Relaxed point defects in BiNbO4 (Pnna)

Each is one defect in a periodic cell, named by the atoms that it adds and removes. Nearby atoms may have rearranged, and its site needn't be the most stable one. Unless it was free, the lattice is the bulk crystal's, which may come from another functional.

One interstitial Zr atom (Bi16Nb16O64Zr, charge +4), loosely relaxed in r2SCAN:
97
Lattice="11.4201 0 0 5.71 0 -10.0309 0 11.7282 0" pbc="T T T"
O 14.974 8.196 -9.959
O 13.351 3.692 -9.95
O 9.127 7.988 -9.758
O 9.01 1.199 -9.57
O 14.62 1.155 -9.62
O 10.857 10.573 -9.621
O 16.639 10.663 -9.593
Bi 7.471 6.524 -8.977
Bi 7.152 11.704 -8.896
Bi 12.701 11.652 -8.904
Nb 9.499 2.993 -8.812
Zr 6.268 3.427 -8.775
Nb 16.265 8.845 -8.787
Nb 14.708 2.869 -8.726
Nb 10.522 8.818 -8.716
Bi 12.882 5.916 -8.604
O 9.118 4.789 -8.074
O 5.395 7.045 -8.087
O 14.763 4.738 -7.924
O 11.033 7.091 -7.868
O 4.901 2.339 -7.673
O 12.291 9.513 -7.669
O 7.646 2.38 -7.556
O 6.588 9.536 -7.597
O 13.424 2.237 -7.453
O 10.642 2.312 -7.53
O 9.44 9.547 -7.361
O 15.198 9.48 -7.368
O 6.252 4.645 -7.166
O 8.181 7.128 -7.102
O 13.934 7.075 -7.13
O 11.94 4.751 -7.046
Bi 4.442 5.928 -6.51
Bi 10 5.864 -6.428
Nb 13.374 8.771 -6.295
Nb 7.671 8.845 -6.225
Bi 4.244 11.609 -6.173
Bi 9.908 0.011 -6.122
Nb 12.169 2.984 -6.13
Nb 6.567 2.916 -5.944
O 11.806 1.155 -5.454
O 13.788 10.571 -5.497
O 6.167 1.141 -5.405
O 8.067 10.578 -5.345
O 10.552 3.635 -5.058
O 4.902 3.672 -5.141
O 6.36 8.089 -5.106
O 12.1 8.094 -5.118
O 3.497 8.118 -4.872
O 9.211 8.065 -4.896
O 13.395 3.552 -4.84
O 7.78 3.687 -4.809
O 3.296 1.173 -4.697
O 8.944 1.217 -4.59
O 10.909 10.549 -4.639
O 5.185 10.563 -4.555
Bi 12.786 11.668 -3.971
Nb 3.755 2.864 -3.823
Nb 4.856 8.72 -3.763
Nb 10.513 8.772 -3.764
Bi 7.047 11.616 -3.795
Nb 9.445 2.886 -3.695
Bi 7.258 5.91 -3.608
Bi 12.94 5.935 -3.647
O 3.347 4.611 -2.913
O 5.329 6.984 -2.94
O 11.042 7.022 -2.947
O 9.093 4.661 -2.835
O 5.078 2.204 -2.655
O 6.646 9.467 -2.676
O 12.332 9.47 -2.704
O 10.835 2.077 -2.625
O 2.324 1.993 -2.45
O 7.956 2.19 -2.377
O 9.47 9.528 -2.375
O 3.812 9.411 -2.282
O 6.23 4.648 -2.187
O 11.917 4.627 -2.224
O 2.423 6.981 -1.999
O 8.184 7 -2.012
Nb 0.943 2.827 -1.594
Bi 4.388 5.743 -1.423
Bi 10.09 5.864 -1.374
Nb 2.062 8.868 -1.395
Nb 6.573 2.882 -1.311
Nb 7.667 8.755 -1.245
Bi 4.212 0.065 -1.129
Bi 9.847 11.646 -1.11
O 2.323 10.648 -0.494
O 6.11 1.171 -0.432
O 8.021 10.591 -0.443
O 0.495 1.51 -0.158
O 4.882 3.614 -0.171
O 2.024 3.709 -0.11
O 6.35 8.134 -0.085
O 0.782 8.25 -0.053
O 10.482 3.704 -0.033

Zr in place of one Bi atom (Bi15Nb16O64Zr, charge +1), loosely relaxed in r2SCAN:
96
Lattice="11.4201 0 0 5.71 0 -10.0309 0 11.7282 0" pbc="T T T"
O 7.724 3.59 -9.956
O 10.569 3.567 -10.021
O 13.432 3.643 -10.011
O 12.275 8.095 -9.993
O 15.137 8.155 -10.023
O 6.562 8.145 -9.934
O 14.695 1.183 -9.675
O 10.995 10.552 -9.656
O 8.971 1.057 -9.565
O 16.72 10.679 -9.546
Zr 7.137 0.007 -8.989
Bi 12.85 0.005 -8.929
Nb 9.378 2.88 -8.783
Nb 15.106 2.94 -8.793
Nb 10.592 8.783 -8.792
Nb 16.323 8.844 -8.783
Bi 7.137 5.866 -8.632
Bi 12.847 5.865 -8.648
O 14.744 4.734 -7.966
O 10.956 6.995 -7.952
O 8.915 4.597 -7.844
O 5.36 7.129 -7.833
O 7.557 1.783 -7.636
O 13.417 2.257 -7.599
O 12.276 9.479 -7.582
O 6.722 9.946 -7.624
O 4.83 2.206 -7.499
O 9.447 9.498 -7.487
O 10.523 2.223 -7.444
O 15.174 9.484 -7.433
O 6.134 4.646 -7.171
O 8.135 7.068 -7.156
O 11.84 4.694 -7.134
O 13.845 7.021 -7.115
Bi 9.971 5.845 -6.419
Bi 4.298 5.874 -6.419
Nb 6.552 2.858 -6.322
Nb 12.27 2.936 -6.275
Nb 13.43 8.795 -6.274
Nb 7.723 8.869 -6.321
Bi 9.995 0.005 -6.132
Bi 4.286 11.722 -6.133
O 6.133 1.16 -5.368
O 11.876 1.155 -5.437
O 8.153 10.554 -5.355
O 13.833 10.562 -5.419
O 7.822 3.526 -5.136
O 4.959 3.569 -5.065
O 9.322 8.142 -5.061
O 6.461 8.202 -5.117
O 10.64 3.636 -5.009
O 13.484 3.629 -5.022
O 3.638 8.071 -4.997
O 12.222 8.111 -5.001
O 9.038 1.133 -4.565
O 3.288 1.171 -4.617
O 5.235 10.593 -4.558
O 10.986 10.56 -4.606
Bi 7.139 0 -3.865
Bi 12.849 0.003 -3.908
Nb 3.727 2.933 -3.787
Nb 9.442 2.909 -3.764
Nb 4.833 8.816 -3.765
Nb 10.546 8.795 -3.791
Bi 12.848 5.873 -3.653
Bi 7.135 5.87 -3.598
O 3.326 4.729 -2.976
O 10.956 7.011 -2.957
O 8.997 4.688 -2.935
O 5.283 7.047 -2.914
O 7.74 2.263 -2.559
O 4.879 2.243 -2.474
O 10.616 2.205 -2.462
O 2.047 2.253 -2.52
O 3.655 9.509 -2.453
O 6.529 9.475 -2.541
O 9.389 9.48 -2.473
O 12.22 9.489 -2.494
O 6.143 4.706 -2.098
O 11.888 4.703 -2.107
O 2.378 7.019 -2.089
O 8.126 7.017 -2.087
Bi 10.008 5.839 -1.418
Bi 4.261 5.884 -1.414
Nb 0.848 2.93 -1.254
Nb 6.558 2.925 -1.267
Nb 7.721 8.808 -1.265
Nb 2.008 8.805 -1.25
Bi 10.007 0.003 -1.115
Bi 4.278 11.718 -1.116
O 6.146 1.148 -0.432
O 8.139 10.575 -0.418
O 0.489 1.158 -0.328
O 2.378 10.561 -0.306
O 10.585 3.617 -0.058
O 3.698 8.096 -0.052
